Relaxed structures from a DFT study of these cases:
- MoO2Cl2 adsorbed on a full inhibitor layer of pivalic acid (bound by tBuCOOH + OH* → C5H9O2* + H2O; 3.6 per nm²) on amorphous Al2O3 with 7.2 OH per nm²
- the reaction [C5H9O2]* + MoO2Cl2 → Cl* + [C5H9O2]MoO2Cl* at a full inhibitor layer of pivalic acid (bound by tBuCOOH + OH* → C5H9O2* + H2O; 3.6 per nm²) on amorphous Al2O3 with 7.2 OH per nm²
- the reaction O-H* + MoO2Cl2 → O-MoO2Cl* + HCl at a full inhibitor layer of pivalic acid (bound by tBuCOOH + OH* → C5H9O2* + H2O; 3.6 per nm²) on amorphous Al2O3 with 7.2 OH per nm²
- MoO2Cl2 adsorbed on a full inhibitor layer of pivalic acid (bound by tBuCOOH + OH* → C5H9O2* + H2O; 3.6 per nm²), less one molecule per cell, on amorphous Al2O3 with 7.2 OH per nm²
- the reaction O-H* + MoO2Cl2 → O-MoO2Cl* + HCl at a full inhibitor layer of pivalic acid (bound by tBuCOOH + OH* → C5H9O2* + H2O; 3.6 per nm²), less one molecule per cell, on amorphous Al2O3 with 7.2 OH per nm²
- the reaction [C5H9O2]* + MoO2Cl2 → Cl* + [C5H9O2]MoO2Cl at a full inhibitor layer of pivalic acid (bound by tBuCOOH + OH* → C5H9O2* + H2O; 3.6 per nm²), less one molecule per cell, on amorphous Al2O3 with 7.2 OH per nm²

They can include metastable forms and reference structures, such as a clean host or a free molecule. Learned potentials proposed many of the starting structures, and made any amorphous part.

A slab (Al36C20Cl2H46MoO67), relaxed in r2SCAN+rVV10 with the first 52 atoms held:
172
Lattice="10.3634 0 0 -0.0736 10.699 0 0 0 32.5" pbc="T T F"
H 0.559 4.656 6
H 9.607 0.713 6.199
H 5.632 10.403 6.731
O 0.467 5.129 6.829
O 9.748 10.666 6.761
H 9.216 6.821 7.071
O 5.081 10.394 7.52
H 5.85 3.325 7.611
H 1.074 0.032 7.696
O 8.667 6.339 7.703
O 9.895 2.857 7.856
O 7.309 9.059 7.923
O 7.394 1.112 8.008
O 5.21 2.731 8.013
O 2.407 3.369 8.13
Al 9.449 4.684 8.081
Al 1.776 5.05 8.104
O 2.843 6.349 8.106
Al 8.641 10.293 8.097
O 1.708 0.529 8.281
Al 1.059 2.227 8.485
Al 5.694 1.061 8.626
O 7.882 4.029 8.639
O 9.609 8.793 8.656
Al 8.473 2.212 8.85
Al 5.698 9.097 8.78
Al 8.071 7.672 8.858
O 3.776 9.044 9.201
Al 3.864 3.176 9.336
O 0.419 4.942 9.326
O 9.387 0.712 9.424
Al 3.141 7.388 9.432
O 4.031 1.361 9.509
O 6.329 7.542 9.528
Al 2.936 10.63 9.5
O 5.972 10.427 9.972
Al 6.879 4.149 10.114
O 0.801 2.328 10.245
O 5.134 4.168 10.174
Al 10.305 8.272 10.16
O 1.593 7.613 10.329
O 9.011 7.104 10.36
O 7.605 2.534 10.503
O 2.728 4.054 10.619
Al 0.226 0.58 10.739
O 4.096 6.629 10.674
Al 0.954 4.024 10.781
O 1.936 10.629 10.955
O 7.274 5.504 11.122
Al 5.875 6.843 11.183
O 9.971 9.604 11.252
Al 4.009 4.947 11.604
Al 8.877 5.944 11.706
Al 5.952 10.179 11.671
O 10.015 4.56 11.928
Al 8.117 1.86 12.08
Al 1.992 7.241 12.06
O 6.392 8.459 12.175
O 9.809 1.287 12.262
O 7.005 0.606 12.54
O 2.451 5.618 12.548
O 4.394 10.462 12.537
O 5.221 5.985 12.607
O 0.265 7.423 12.64
Al 2.536 10.355 12.64
O 4.621 3.547 12.818
Al 10.051 9.139 12.889
O 2.747 8.486 13.053
O 2.347 1.394 13.243
O 7.806 3.203 13.224
O 0.914 10.161 13.525
O 8.554 5.939 13.56
Al 0.515 1.17 13.808
Al 3.495 2.587 13.778
Al 9.453 4.266 13.775
Al 7.04 8.462 13.85
O 8.799 8.517 13.943
Al 6.134 3.133 13.962
Al 5.069 0.08 14.169
O 0.149 2.883 14.216
Al 2.203 5.285 14.276
Al 5.092 6.038 14.299
Al 9.967 6.991 14.344
O 4.963 1.785 14.511
O 0.489 5.46 14.517
H 1.009 3.236 14.592
O 6.469 9.935 14.725
O 2.601 3.697 14.771
O 3.459 6.491 14.847
O 6.422 7.125 14.81
O 9.362 0.313 14.889
O 6.023 4.645 14.943
Al 2.818 8.225 14.895
O 3.785 9.781 15.084
Al 7.495 5.679 15.23
O 0.998 8.013 15.16
H 9.814 10.292 15.262
Al 7.715 0.273 15.531
O 8.68 4.369 15.51
O 7.348 1.948 15.631
O 1.268 1.14 15.71
O 9.049 6.982 16.045
H 0.836 8.015 16.11
H 4.012 9.854 16.083
Al 8.616 2.878 16.322
H 3.471 1.032 16.588
C 0.952 1.765 16.731
O 2.922 8.055 16.839
O 10.177 2.328 16.95
H 3.576 2.757 16.896
O 7.464 6.032 17.168
C 8.556 6.655 17.179
C 3.351 1.791 17.349
O 4.335 9.624 17.544
Cl 7.817 10.23 17.582
H 0.311 5.275 17.748
C 3.702 8.566 17.719
H 0.886 7.666 17.779
C 1.932 1.784 17.89
H 9.931 8.875 17.867
O 7.877 3.078 18.042
H 1.785 10.314 18.007
H 4.056 1.581 18.148
H 5.4 3.383 18.063
H 3.696 5.847 18.169
H 1.97 3.903 18.299
C -0.001 7.986 18.324
C 9.344 6.86 18.45
H 5.869 7.167 18.493
C 1.63 0.477 18.634
C 10.082 5.525 18.63
C 1.729 2.974 18.815
H 9.375 4.717 18.806
H 2.19 6.476 18.823
H 0.566 0.416 18.891
H 5.974 4.78 18.96
C 3.262 6.429 18.984
C 3.876 7.821 19.048
C 5.537 3.786 19.063
H 5.707 0.928 19.233
C 7.712 2.659 19.178
H 0.707 3.04 19.186
C 5.375 7.713 19.296
H 0.34 8.264 19.321
H 5.825 8.704 19.35
H 2.227 0.418 19.543
H 4.56 3.879 19.537
H 0.383 5.596 19.493
H 7.953 8.061 19.598
H 2.401 2.88 19.672
H 7.675 6.318 19.714
C 8.44 7.09 19.652
O 8.692 1.999 19.785
C 6.424 2.891 19.922
H 3.445 5.903 19.925
H 2.187 8.768 20.081
C 5.777 1.509 20.155
H 5.553 7.187 20.238
C 3.263 8.634 20.194
H 3.732 9.617 20.253
H 4.767 1.669 20.54
H 9.046 7.064 20.56
O 9.442 10.005 20.735
H 6.324 0.924 20.895
H 7.231 4.537 21.108
H 3.443 8.111 21.137
Mo 9.355 0.904 21.204
C 6.705 3.592 21.262
H 5.745 3.819 21.73
H 7.271 2.973 21.955
Cl 0.935 1.655 22.055
O 8.273 0.878 22.485

A slab (Al36C15Cl2H38MoO66), relaxed in r2SCAN+rVV10 with the first 52 atoms held:
158
Lattice="10.3634 0 0 -0.0736 10.699 0 0 0 30" pbc="T T F"
H 0.559 4.656 6
H 9.607 0.713 6.199
H 5.632 10.403 6.731
O 0.467 5.129 6.829
O 9.748 10.666 6.761
H 9.216 6.821 7.071
O 5.081 10.394 7.52
H 5.85 3.325 7.611
H 1.074 0.032 7.696
O 8.667 6.339 7.703
O 9.895 2.857 7.856
O 7.309 9.059 7.923
O 7.394 1.112 8.008
O 5.21 2.731 8.013
O 2.407 3.369 8.13
Al 9.449 4.684 8.081
Al 1.776 5.05 8.104
O 2.843 6.349 8.106
Al 8.641 10.293 8.097
O 1.708 0.529 8.281
Al 1.059 2.227 8.485
Al 5.694 1.061 8.626
O 7.882 4.029 8.639
O 9.609 8.793 8.656
Al 8.473 2.212 8.85
Al 5.698 9.097 8.78
Al 8.071 7.672 8.858
O 3.776 9.044 9.201
Al 3.864 3.176 9.336
O 0.419 4.942 9.326
O 9.387 0.712 9.424
Al 3.141 7.388 9.432
O 4.031 1.361 9.509
O 6.329 7.542 9.528
Al 2.936 10.63 9.5
O 5.972 10.427 9.972
Al 6.879 4.149 10.114
O 0.801 2.328 10.245
O 5.134 4.168 10.174
Al 10.305 8.272 10.16
O 1.593 7.613 10.329
O 9.011 7.104 10.36
O 7.605 2.534 10.503
O 2.728 4.054 10.619
Al 0.226 0.58 10.739
O 4.096 6.629 10.674
Al 0.954 4.024 10.781
O 1.936 10.629 10.955
O 7.274 5.504 11.122
Al 5.875 6.843 11.183
O 9.971 9.604 11.252
Al 4.009 4.947 11.604
Al 5.898 10.14 11.649
Al 8.878 5.94 11.706
O 10.045 4.565 11.933
Al 8.071 1.813 12.108
Al 2.001 7.285 12.07
O 6.377 8.435 12.17
O 9.779 1.278 12.274
O 2.482 5.655 12.539
O 4.387 10.51 12.536
O 6.908 0.57 12.559
O 5.245 5.967 12.612
O 0.289 7.465 12.659
Al 2.528 10.398 12.669
O 4.516 3.583 12.804
Al 10.088 9.17 12.897
O 2.743 8.538 13.066
O 7.689 3.141 13.212
O 2.336 1.424 13.252
O 8.617 5.973 13.528
O 0.881 10.221 13.577
Al 3.534 2.514 13.787
Al 6.047 3.31 13.777
Al 9.637 4.358 13.781
Al 7.079 8.431 13.825
Al 0.444 1.204 13.914
O 8.826 8.632 13.971
Al 5.317 0.142 14.09
O 0.163 2.917 14.348
Al 2.27 5.376 14.262
Al 5.171 6.101 14.313
Al 10.011 7.025 14.381
O 5.099 1.86 14.477
O 0.57 5.504 14.467
O 6.622 9.9 14.725
H 1.601 3.339 14.762
O 2.571 3.692 14.759
O 3.527 6.518 14.833
O 6.511 7.118 14.839
O 6.046 4.673 14.913
Al 2.883 8.296 14.92
O 9.125 0.985 15.027
O 4.02 9.766 15.034
O 1.058 8.014 15.18
Al 7.594 5.64 15.302
O 8.733 4.264 15.412
O 1.41 1.063 15.75
Al 8.018 10.451 15.652
Al 9.268 2.621 15.785
O 9.004 6.867 15.966
H 4.393 9.671 15.979
H 0.919 8.075 16.134
H 8.836 7.926 16.224
H 3.734 0.936 16.529
O 8.829 9.199 16.591
C 1.219 1.673 16.826
O 2.974 8.105 16.8
O 0.199 2.418 17.049
H 3.835 2.634 17.027
O 7.21 0.439 17.087
O 7.98 2.511 17.176
O 7.36 5.633 17.283
C 3.624 1.617 17.367
O 4.87 9.116 17.368
Cl 0.736 5.58 17.533
H 8.604 9.203 17.526
H 3.308 5.661 17.574
C 3.994 8.263 17.581
C 7.443 1.511 17.723
H 5.073 5.73 17.657
H 2.017 10.043 17.76
C 2.221 1.511 17.958
Mo 8.913 6.041 17.982
H 4.362 1.343 18.118
C 4.152 5.883 18.224
C 1.993 0.105 18.532
O 8.812 7.582 18.637
H 2.178 3.562 18.677
C 4.077 7.314 18.777
H 1.003 0.022 18.986
H 6.219 7.583 18.991
C 2.032 2.551 19.057
H 6.763 3.681 19.076
H 4.152 5.173 19.056
H 1.916 7.412 19.064
H 5.483 0.135 19.161
C 7.161 1.538 19.214
H 5.327 2.695 19.324
H 2.666 10.611 19.306
H 9.184 2.339 19.481
H 1.038 2.498 19.499
H 6.952 10.09 19.505
H 9.068 0.582 19.645
C 6.379 2.802 19.588
C 5.323 7.597 19.609
C 6.428 0.286 19.679
C 2.829 7.487 19.651
H 2.768 2.373 19.845
C 8.565 1.53 19.855
Cl 8.983 4.881 19.93
H 5.261 8.573 20.09
H 2.84 8.454 20.157
H 2.809 6.707 20.417
H 5.422 6.837 20.388
H 6.444 2.969 20.665
H 6.237 0.365 20.752
H 8.465 1.625 20.938

A slab (Al36C15Cl2H38MoO66), relaxed in r2SCAN+rVV10 with the first 52 atoms held:
158
Lattice="10.3634 0 0 -0.0736 10.699 0 0 0 30" pbc="T T F"
H 0.559 4.656 6
H 9.607 0.713 6.199
H 5.632 10.403 6.731
O 0.467 5.129 6.829
O 9.748 10.666 6.761
H 9.216 6.821 7.071
O 5.081 10.394 7.52
H 5.85 3.325 7.611
H 1.074 0.032 7.696
O 8.667 6.339 7.703
O 9.895 2.857 7.856
O 7.309 9.059 7.923
O 7.394 1.112 8.008
O 5.21 2.731 8.013
O 2.407 3.369 8.13
Al 9.449 4.684 8.081
Al 1.776 5.05 8.104
O 2.843 6.349 8.106
Al 8.641 10.293 8.097
O 1.708 0.529 8.281
Al 1.059 2.227 8.485
Al 5.694 1.061 8.626
O 7.882 4.029 8.639
O 9.609 8.793 8.656
Al 8.473 2.212 8.85
Al 5.698 9.097 8.78
Al 8.071 7.672 8.858
O 3.776 9.044 9.201
Al 3.864 3.176 9.336
O 0.419 4.942 9.326
O 9.387 0.712 9.424
Al 3.141 7.388 9.432
O 4.031 1.361 9.509
O 6.329 7.542 9.528
Al 2.936 10.63 9.5
O 5.972 10.427 9.972
Al 6.879 4.149 10.114
O 0.801 2.328 10.245
O 5.134 4.168 10.174
Al 10.305 8.272 10.16
O 1.593 7.613 10.329
O 9.011 7.104 10.36
O 7.605 2.534 10.503
O 2.728 4.054 10.619
Al 0.226 0.58 10.739
O 4.096 6.629 10.674
Al 0.954 4.024 10.781
O 1.936 10.629 10.955
O 7.274 5.504 11.122
Al 5.875 6.843 11.183
O 9.971 9.604 11.252
Al 4.009 4.947 11.604
Al 8.88 5.959 11.71
Al 5.903 10.139 11.651
O 10.039 4.569 11.938
Al 8.072 1.813 12.101
Al 1.993 7.261 12.071
O 6.373 8.431 12.174
O 9.794 1.305 12.275
O 4.391 10.493 12.542
O 6.932 0.555 12.554
O 2.473 5.639 12.552
O 5.239 5.969 12.616
O 0.262 7.418 12.634
Al 2.53 10.391 12.664
O 4.526 3.553 12.77
Al 10.089 9.126 12.886
O 2.717 8.532 13.058
O 7.688 3.151 13.185
O 2.341 1.404 13.279
O 8.607 5.979 13.544
O 0.86 10.206 13.559
Al 3.511 2.552 13.823
Al 6.036 3.301 13.753
Al 9.615 4.383 13.758
Al 7.063 8.428 13.832
Al 0.453 1.18 13.887
O 8.812 8.606 13.953
Al 5.297 0.137 14.104
O 0.245 2.943 14.327
Al 2.279 5.317 14.289
Al 5.146 6.097 14.319
Al 10.003 7.018 14.405
O 5.101 1.853 14.48
O 0.565 5.504 14.507
H 1.192 3.269 14.627
O 6.625 9.908 14.74
O 2.616 3.701 14.783
O 3.501 6.536 14.834
O 6.5 7.112 14.849
O 6.038 4.666 14.898
Al 2.839 8.279 14.92
O 9.082 1.08 14.959
O 4.022 9.724 15.036
O 0.989 8.067 15.145
O 8.711 4.233 15.342
Al 7.58 5.624 15.288
Al 8.042 10.495 15.607
O 1.345 0.994 15.726
Al 9.2 2.637 15.834
H 0.644 8.641 15.845
O 8.996 6.865 16.048
H 4.397 9.606 15.973
H 8.862 7.875 16.219
O 9.052 9.332 16.443
H 3.611 0.76 16.501
C 1.17 1.612 16.798
O 2.882 8.12 16.796
O 0.158 2.365 17.027
H 3.87 2.434 17.01
O 7.291 0.408 17.126
O 7.918 2.529 17.178
C 3.571 1.438 17.347
O 7.353 5.556 17.255
H 3.378 5.556 17.448
O 4.837 9.006 17.381
H 9.063 9.451 17.397
H 5.13 5.781 17.591
C 3.907 8.206 17.575
C 7.441 1.504 17.741
O 10.064 4.96 17.765
C 2.164 1.455 17.935
H 1.853 9.982 17.877
H 4.281 1.083 18.091
C 4.183 5.826 18.132
Mo 8.803 5.982 18.122
H 2.165 3.555 18.491
C 1.851 0.102 18.593
C 3.941 7.217 18.741
H 1.804 6.895 18.769
H 4.222 5.085 18.934
Cl 9.582 7.993 18.938
H 0.848 0.1 19.028
C 2.018 2.58 18.958
H 6.524 3.655 18.983
C 7.12 1.571 19.221
H 5.173 2.543 19.167
H 6.019 7.647 19.199
H 5.562 10.67 19.152
H 1.033 2.574 19.424
H 2.494 10.62 19.399
C 6.187 2.757 19.496
C 2.591 7.195 19.457
H 8.962 2.71 19.553
H 7.156 10.14 19.642
C 6.516 0.264 19.722
H 9.153 0.959 19.728
H 2.771 2.453 19.74
C 5.06 7.573 19.713
C 8.48 1.801 19.91
H 2.333 8.172 19.872
Cl 8.234 5.382 20.233
H 4.871 8.534 20.194
H 2.626 6.475 20.279
H 5.136 6.807 20.488
H 6.165 2.957 20.57
H 6.242 0.375 20.774
H 8.322 1.88 20.987

A slab (Al36C15ClH37MoO66), relaxed in r2SCAN+rVV10 with the first 52 atoms held:
156
Lattice="10.3634 0 0 -0.0736 10.699 0 0 0 30" pbc="T T F"
H 0.559 4.656 6
H 9.607 0.713 6.199
H 5.632 10.403 6.731
O 0.467 5.129 6.829
O 9.748 10.666 6.761
H 9.216 6.821 7.071
O 5.081 10.394 7.52
H 5.85 3.325 7.611
H 1.074 0.032 7.696
O 8.667 6.339 7.703
O 9.895 2.857 7.856
O 7.309 9.059 7.923
O 7.394 1.112 8.008
O 5.21 2.731 8.013
O 2.407 3.369 8.13
Al 9.449 4.684 8.081
Al 1.776 5.05 8.104
O 2.843 6.349 8.106
Al 8.641 10.293 8.097
O 1.708 0.529 8.281
Al 1.059 2.227 8.485
Al 5.694 1.061 8.626
O 7.882 4.029 8.639
O 9.609 8.793 8.656
Al 8.473 2.212 8.85
Al 5.698 9.097 8.78
Al 8.071 7.672 8.858
O 3.776 9.044 9.201
Al 3.864 3.176 9.336
O 0.419 4.942 9.326
O 9.387 0.712 9.424
Al 3.141 7.388 9.432
O 4.031 1.361 9.509
O 6.329 7.542 9.528
Al 2.936 10.63 9.5
O 5.972 10.427 9.972
Al 6.879 4.149 10.114
O 0.801 2.328 10.245
O 5.134 4.168 10.174
Al 10.305 8.272 10.16
O 1.593 7.613 10.329
O 9.011 7.104 10.36
O 7.605 2.534 10.503
O 2.728 4.054 10.619
Al 0.226 0.58 10.739
O 4.096 6.629 10.674
Al 0.954 4.024 10.781
O 1.936 10.629 10.955
O 7.274 5.504 11.122
Al 5.875 6.843 11.183
O 9.971 9.604 11.252
Al 4.009 4.947 11.604
Al 8.879 5.927 11.685
Al 5.88 10.133 11.652
O 10.054 4.562 11.925
Al 8.051 1.793 12.118
Al 2.02 7.301 12.066
O 6.369 8.452 12.197
O 9.761 1.249 12.291
O 2.489 5.669 12.539
O 6.898 0.528 12.607
O 5.242 5.969 12.611
O 0.322 7.493 12.648
O 4.39 10.536 12.554
Al 2.537 10.418 12.675
O 4.499 3.586 12.803
Al 10.101 9.195 12.892
O 2.759 8.561 13.061
O 7.639 3.12 13.189
O 2.322 1.437 13.253
O 8.636 5.982 13.475
O 0.896 10.221 13.613
Al 3.53 2.514 13.794
Al 6.026 3.338 13.783
Al 9.645 4.383 13.777
Al 0.443 1.206 13.94
Al 7.108 8.494 13.855
O 8.85 8.638 13.945
Al 5.382 0.17 14.095
O 0.124 2.913 14.327
Al 2.278 5.396 14.26
Al 5.174 6.147 14.311
Al 9.995 7.034 14.318
O 5.099 1.877 14.486
O 0.58 5.513 14.485
H 1.606 3.357 14.764
O 2.567 3.706 14.756
O 3.523 6.552 14.842
O 6.526 7.153 14.819
O 6.017 4.702 14.915
Al 2.879 8.336 14.908
O 6.663 9.934 14.857
O 4.049 9.782 15.039
O 9.121 0.952 15.133
O 1.031 8.01 15.192
O 8.682 4.26 15.34
Al 7.577 5.632 15.325
O 1.406 1.142 15.774
Al 9.232 2.65 15.766
O 9.039 6.828 15.845
Al 7.992 10.499 15.888
H 4.321 9.753 16.012
H 1.073 7.726 16.118
H 9.699 9.027 16.179
H 3.692 0.941 16.591
O 8.924 9.191 16.742
C 1.213 1.816 16.816
O 2.857 8.176 16.77
H 3.906 2.67 16.91
O 0.174 2.535 17.02
O 7.9 2.599 17.076
O 7.212 5.947 17.235
O 7.27 0.5 17.36
C 3.63 1.71 17.354
Mo 8.4 7.21 17.557
O 4.56 9.339 17.586
C 3.672 8.49 17.726
C 7.413 1.692 17.793
C 2.226 1.767 17.943
H 3.975 5.871 17.908
H 1.905 10.307 18.048
H 4.349 1.468 18.132
H 2.233 3.906 18.329
H 1.663 6.664 18.41
O 9.581 6.579 18.566
C 1.91 0.472 18.708
H 6.835 4.154 18.733
H 5.361 6.591 18.737
H 5.309 3.275 18.83
C 4.294 6.393 18.814
C 2.088 2.97 18.873
C 3.484 7.687 19.015
Cl 7.282 8.524 19.032
H 0.906 0.506 19.137
C 7.076 2.046 19.229
C 2.018 7.313 19.209
H 1.374 8.194 19.246
H 1.108 3.006 19.347
C 6.302 3.37 19.269
H 5.529 0.498 19.363
H 8.983 3.095 19.432
H 2.63 0.351 19.52
H 2.851 2.909 19.653
H 4.125 5.729 19.666
H 9.065 1.368 19.842
C 8.449 2.268 19.901
C 6.33 0.932 19.96
H 4.995 8.833 20.08
H 7.007 0.121 20.223
H 1.897 6.773 20.151
C 3.991 8.449 20.236
H 6.185 3.675 20.311
H 3.335 9.288 20.473
H 5.908 1.331 20.885
H 8.286 2.5 20.955
H 4.002 7.781 21.1

A slab (Al36C15H38O64), relaxed in r2SCAN+rVV10 with the first 52 atoms held:
153
Lattice="10.3634 0 0 -0.0736 10.699 0 0 0 27.5" pbc="T T F"
H 0.559 4.656 6
H 9.607 0.713 6.199
H 5.632 10.403 6.731
O 0.467 5.129 6.829
O 9.748 10.666 6.761
H 9.216 6.821 7.071
O 5.081 10.394 7.52
H 5.85 3.325 7.611
H 1.074 0.032 7.696
O 8.667 6.339 7.703
O 9.895 2.857 7.856
O 7.309 9.059 7.923
O 7.394 1.112 8.008
O 5.21 2.731 8.013
O 2.407 3.369 8.13
Al 9.449 4.684 8.081
Al 1.776 5.05 8.104
O 2.843 6.349 8.106
Al 8.641 10.293 8.097
O 1.708 0.529 8.281
Al 1.059 2.227 8.485
Al 5.694 1.061 8.626
O 7.882 4.029 8.639
O 9.609 8.793 8.656
Al 8.473 2.212 8.85
Al 5.698 9.097 8.78
Al 8.071 7.672 8.858
O 3.776 9.044 9.201
Al 3.864 3.176 9.336
O 0.419 4.942 9.326
O 9.387 0.712 9.424
Al 3.141 7.388 9.432
O 4.031 1.361 9.509
O 6.329 7.542 9.528
Al 2.936 10.63 9.5
O 5.972 10.427 9.972
Al 6.879 4.149 10.114
O 0.801 2.328 10.245
O 5.134 4.168 10.174
Al 10.305 8.272 10.16
O 1.593 7.613 10.329
O 9.011 7.104 10.36
O 7.605 2.534 10.503
O 2.728 4.054 10.619
Al 0.226 0.58 10.739
O 4.096 6.629 10.674
Al 0.954 4.024 10.781
O 1.936 10.629 10.955
O 7.274 5.504 11.122
Al 5.875 6.843 11.183
O 9.971 9.604 11.252
Al 4.009 4.947 11.604
Al 5.872 10.132 11.646
Al 8.883 5.93 11.684
O 10.064 4.57 11.935
Al 8.042 1.799 12.117
Al 2 7.294 12.077
O 6.361 8.451 12.185
O 9.757 1.263 12.285
O 2.478 5.661 12.541
O 4.378 10.533 12.536
O 6.885 0.539 12.592
O 5.246 5.961 12.606
O 0.309 7.475 12.687
Al 2.527 10.413 12.681
O 4.49 3.6 12.82
Al 10.087 9.174 12.892
O 2.743 8.552 13.073
O 7.616 3.134 13.166
O 2.318 1.428 13.266
O 8.631 5.969 13.478
O 0.874 10.214 13.606
Al 3.517 2.519 13.798
Al 6.02 3.34 13.791
Al 9.697 4.377 13.777
Al 7.086 8.51 13.847
Al 0.417 1.198 13.939
O 8.83 8.616 13.938
Al 5.365 0.182 14.075
O 0.182 2.924 14.338
Al 2.271 5.39 14.265
Al 5.163 6.138 14.303
Al 9.981 7.062 14.423
O 5.089 1.886 14.488
O 0.574 5.534 14.515
H 1.59 3.348 14.759
O 2.564 3.705 14.768
O 3.521 6.541 14.832
O 6.504 7.155 14.792
O 6.641 9.946 14.815
O 6.06 4.725 14.922
Al 2.881 8.334 14.918
O 4.005 9.819 15.01
O 9.097 1.019 15.077
Al 7.666 5.682 15.083
O 8.685 4.25 15.312
O 1.053 8.012 15.269
O 1.376 1.061 15.782
Al 9.257 2.67 15.789
Al 8.001 10.512 15.821
O 8.901 6.771 15.915
H 4.315 9.808 15.975
H 1.06 7.747 16.199
H 8.686 7.64 16.333
H 3.748 1.057 16.539
H 9.843 9.35 16.47
O 8.91 9.313 16.705
C 1.21 1.727 16.831
O 3.031 8.12 16.787
O 0.223 2.52 17.025
H 3.792 2.755 17.037
O 7.175 0.559 17.216
O 7.997 2.615 17.178
C 3.613 1.733 17.378
O 4.781 9.336 17.414
H 3.573 5.607 17.603
H 5.973 6.366 17.61
C 4.047 8.349 17.553
C 7.442 1.662 17.782
H 2.089 10.119 17.772
C 2.212 1.587 17.965
H 4.358 1.48 18.129
C 2.019 0.177 18.542
C 5.813 6.93 18.534
H 6.465 7.803 18.522
H 2.031 3.642 18.644
C 3.448 6.107 18.566
H 2.392 6.361 18.679
C 4.339 7.341 18.666
H 1.017 0.061 18.965
H 5.415 3.134 19.042
C 1.987 2.632 19.053
H 6.964 3.982 19.089
H 2.75 0.007 19.337
H 5.476 0.44 19.327
C 7.159 1.83 19.264
H 3.715 5.399 19.355
H 6.089 6.284 19.371
H 1.02 2.505 19.537
H 9.093 2.798 19.536
C 6.404 3.143 19.501
H 9.141 1.037 19.731
H 6.946 10.418 19.726
C 6.421 0.625 19.835
H 2.768 2.532 19.812
C 8.549 1.936 19.921
C 4.123 8.047 20.01
H 3.08 8.352 20.13
H 4.756 8.931 20.087
H 6.282 3.299 20.575
H 4.372 7.366 20.827
H 6.226 0.789 20.898
H 8.425 2.041 21

A slab (Al36C10ClH29O62), relaxed in r2SCAN+rVV10 with the first 52 atoms held:
138
Lattice="10.3634 0 0 -0.0736 10.699 0 0 0 30" pbc="T T F"
H 0.559 4.656 6
H 9.607 0.713 6.199
H 5.632 10.403 6.731
O 0.467 5.129 6.829
O 9.748 10.666 6.761
H 9.216 6.821 7.071
O 5.081 10.394 7.52
H 5.85 3.325 7.611
H 1.074 0.032 7.696
O 8.667 6.339 7.703
O 9.895 2.857 7.856
O 7.309 9.059 7.923
O 7.394 1.112 8.008
O 5.21 2.731 8.013
O 2.407 3.369 8.13
Al 9.449 4.684 8.081
Al 1.776 5.05 8.104
O 2.843 6.349 8.106
Al 8.641 10.293 8.097
O 1.708 0.529 8.281
Al 1.059 2.227 8.485
Al 5.694 1.061 8.626
O 7.882 4.029 8.639
O 9.609 8.793 8.656
Al 8.473 2.212 8.85
Al 5.698 9.097 8.78
Al 8.071 7.672 8.858
O 3.776 9.044 9.201
Al 3.864 3.176 9.336
O 0.419 4.942 9.326
O 9.387 0.712 9.424
Al 3.141 7.388 9.432
O 4.031 1.361 9.509
O 6.329 7.542 9.528
Al 2.936 10.63 9.5
O 5.972 10.427 9.972
Al 6.879 4.149 10.114
O 0.801 2.328 10.245
O 5.134 4.168 10.174
Al 10.305 8.272 10.16
O 1.593 7.613 10.329
O 9.011 7.104 10.36
O 7.605 2.534 10.503
O 2.728 4.054 10.619
Al 0.226 0.58 10.739
O 4.096 6.629 10.674
Al 0.954 4.024 10.781
O 1.936 10.629 10.955
O 7.274 5.504 11.122
Al 5.875 6.843 11.183
O 9.971 9.604 11.252
Al 4.009 4.947 11.604
Al 5.899 10.099 11.631
Al 8.882 5.934 11.689
O 10.058 4.569 11.925
Al 8.084 1.838 12.1
Al 1.989 7.175 12.069
O 6.411 8.45 12.173
O 9.777 1.277 12.269
O 6.926 0.547 12.566
O 5.276 5.976 12.615
O 4.461 10.524 12.609
O 4.561 3.572 12.729
O 2.558 5.644 12.707
O 0.293 7.468 12.687
Al 2.575 10.422 12.665
O 2.746 8.555 12.873
Al 10.122 9.167 12.893
O 2.358 1.436 13.213
O 7.617 3.136 13.155
O 8.631 6 13.475
O 0.917 10.221 13.573
Al 3.559 2.541 13.716
Al 6.037 3.435 13.76
Al 9.765 4.397 13.779
Al 7.111 8.514 13.838
Al 5.641 0.388 13.927
Al 0.462 1.204 13.895
O 8.851 8.718 14.005
O 0.205 2.911 14.332
Al 5.173 6.231 14.304
Al 10.004 7.049 14.449
O 5.145 1.958 14.475
O 0.586 5.554 14.464
Al 2.766 8.37 14.641
H 1.68 3.321 14.723
O 2.636 3.664 14.706
Al 2.304 5.435 14.727
O 3.589 6.795 14.835
O 6.549 7.189 14.8
O 6.623 9.96 14.808
O 6.051 4.784 14.911
O 9.147 0.976 15.01
Al 7.682 5.677 15.073
O 3.482 9.897 15.105
O 1.065 8.068 15.236
O 8.699 4.228 15.277
H 2.865 10.536 15.51
O 1.463 1.013 15.743
Al 9.286 2.637 15.741
Al 8.121 10.415 15.738
O 8.918 6.736 15.91
H 0.718 8.614 15.958
H 8.745 7.597 16.352
H 3.958 1.224 16.646
O 9.024 9.225 16.674
C 1.235 1.618 16.829
O 0.211 2.35 17.018
Cl 2.243 5.462 17.007
O 7.972 2.548 17.073
H 3.602 2.902 17.114
O 7.353 0.426 17.22
C 3.607 1.865 17.453
H 8.923 9.342 17.621
H 2.499 10.024 17.588
C 7.5 1.584 17.725
C 2.225 1.456 17.971
H 4.317 1.776 18.273
C 2.152 10.676 18.39
H 1.155 10.35 18.699
H 5.572 3.243 18.921
H 1.778 3.38 18.867
H 7.178 3.959 19.034
C 7.197 1.797 19.196
C 1.859 2.334 19.163
H 2.824 10.542 19.24
H 5.431 0.51 19.266
C 6.539 3.164 19.415
H 9.191 2.633 19.469
H 0.919 2.022 19.613
H 9.119 0.878 19.708
H 6.851 10.407 19.724
C 6.379 0.65 19.784
C 8.586 1.819 19.865
H 2.643 2.244 19.92
H 6.391 3.321 20.485
H 6.171 0.858 20.835
H 8.458 1.96 20.94
